Relaxed surfaces of BaPt2 (Fd-3m)

Miller indices refer to the conventional cell with roughly a = 8.0 Å. A slab's termination, or an adsorbate's site, needn't be the most stable one. Unless it was free, the lattice is the bulk crystal's, which may come from another functional.

A (100) slab (12 Ba and 24 Pt atoms), relaxed in RPBE:
36
Lattice="5.7394 0 0 0 11.4787 0 0 0 27.975" pbc="T T F"
Pt 1.438 7.169 8.2
Pt 4.301 7.169 8.2
Ba 2.87 9.956 8.549
Ba 2.87 4.384 8.554
Pt 0 0.075 10.034
Pt 0 2.79 10.039
Pt 0 5.63 10.003
Pt 0 8.719 9.998
Ba 2.87 1.433 10.917
Ba 2.87 7.176 10.994
Pt 1.458 4.303 11.947
Pt 4.281 4.303 11.947
Pt 1.463 10.046 11.944
Pt 4.277 10.046 11.944
Ba 0 1.43 12.988
Ba 0 7.177 12.978
Pt 2.87 0 13.988
Pt 2.87 2.853 13.961
Pt 2.87 5.739 13.988
Pt 2.87 8.626 14.015
Ba 0 4.301 14.997
Ba 0 10.048 14.987
Pt 1.463 1.433 16.031
Pt 4.277 1.433 16.031
Pt 1.458 7.176 16.028
Pt 4.281 7.176 16.028
Ba 2.87 4.303 16.981
Ba 2.87 10.046 17.058
Pt 0 8.688 17.936
Pt 0 11.404 17.941
Pt 0 2.759 17.977
Pt 0 5.849 17.972
Ba 2.87 1.523 19.426
Ba 2.87 7.094 19.421
Pt 1.438 4.31 19.775
Pt 4.301 4.31 19.775

A (100) slab with H added as an adsorbate (24 Ba, 1 H and 48 Pt atoms), relaxed in RPBE with the first 40 atoms held:
73
Lattice="11.4787 0 0 0 11.4787 0 0 0 27.975" pbc="T T F"
Pt 1.438 7.169 6.95
Pt 4.301 7.169 6.95
Pt 7.177 7.169 6.95
Pt 10.041 7.169 6.95
Ba 2.87 4.384 7.304
Ba 8.609 4.384 7.304
Ba 2.87 9.956 7.299
Ba 8.609 9.956 7.299
Pt 0 8.719 8.748
Pt 5.739 8.719 8.748
Pt 0 0.075 8.784
Pt 5.739 0.075 8.784
Pt 0 2.79 8.789
Pt 5.739 2.79 8.789
Pt 0 5.63 8.753
Pt 5.739 5.63 8.753
Ba 2.87 1.433 9.667
Ba 8.609 1.433 9.667
Ba 2.87 7.176 9.744
Ba 8.609 7.176 9.744
Pt 1.458 4.303 10.697
Pt 4.281 4.303 10.697
Pt 7.198 4.303 10.697
Pt 10.02 4.303 10.697
Pt 1.463 10.046 10.694
Pt 4.277 10.046 10.694
Pt 7.202 10.046 10.694
Pt 10.016 10.046 10.694
Ba 0 1.43 11.738
Ba 5.739 1.43 11.738
Ba 0 7.177 11.728
Ba 5.739 7.177 11.728
Pt 2.87 0 12.738
Pt 8.609 0 12.738
Pt 2.87 2.853 12.711
Pt 8.609 2.853 12.711
Pt 2.87 5.739 12.738
Pt 8.609 5.739 12.738
Pt 2.87 8.626 12.765
Pt 8.609 8.626 12.765
Ba 0 4.302 13.742
Ba 5.739 4.302 13.738
Ba 0 10.049 13.745
Ba 5.739 10.048 13.731
Pt 1.464 1.433 14.784
Pt 4.275 1.433 14.776
Pt 7.203 1.433 14.776
Pt 10.015 1.433 14.784
Pt 1.459 7.176 14.78
Pt 4.279 7.177 14.773
Pt 7.2 7.177 14.773
Pt 10.02 7.176 14.78
Ba 2.874 4.303 15.722
Ba 8.605 4.303 15.722
Ba 2.873 10.046 15.808
Ba 8.606 10.046 15.808
Pt 0 2.767 16.727
Pt 5.739 2.768 16.717
Pt 0 5.843 16.723
Pt 5.739 5.84 16.711
Pt 0 8.619 16.725
Pt 5.739 8.685 16.682
Pt 5.739 11.406 16.686
Pt 0 11.476 16.733
H 0 10.045 17.772
Ba 2.92 1.548 18.182
Ba 8.558 1.548 18.182
Ba 2.92 7.07 18.178
Ba 8.559 7.07 18.178
Pt 1.442 4.309 18.511
Pt 4.303 4.309 18.526
Pt 7.176 4.309 18.526
Pt 10.037 4.309 18.511
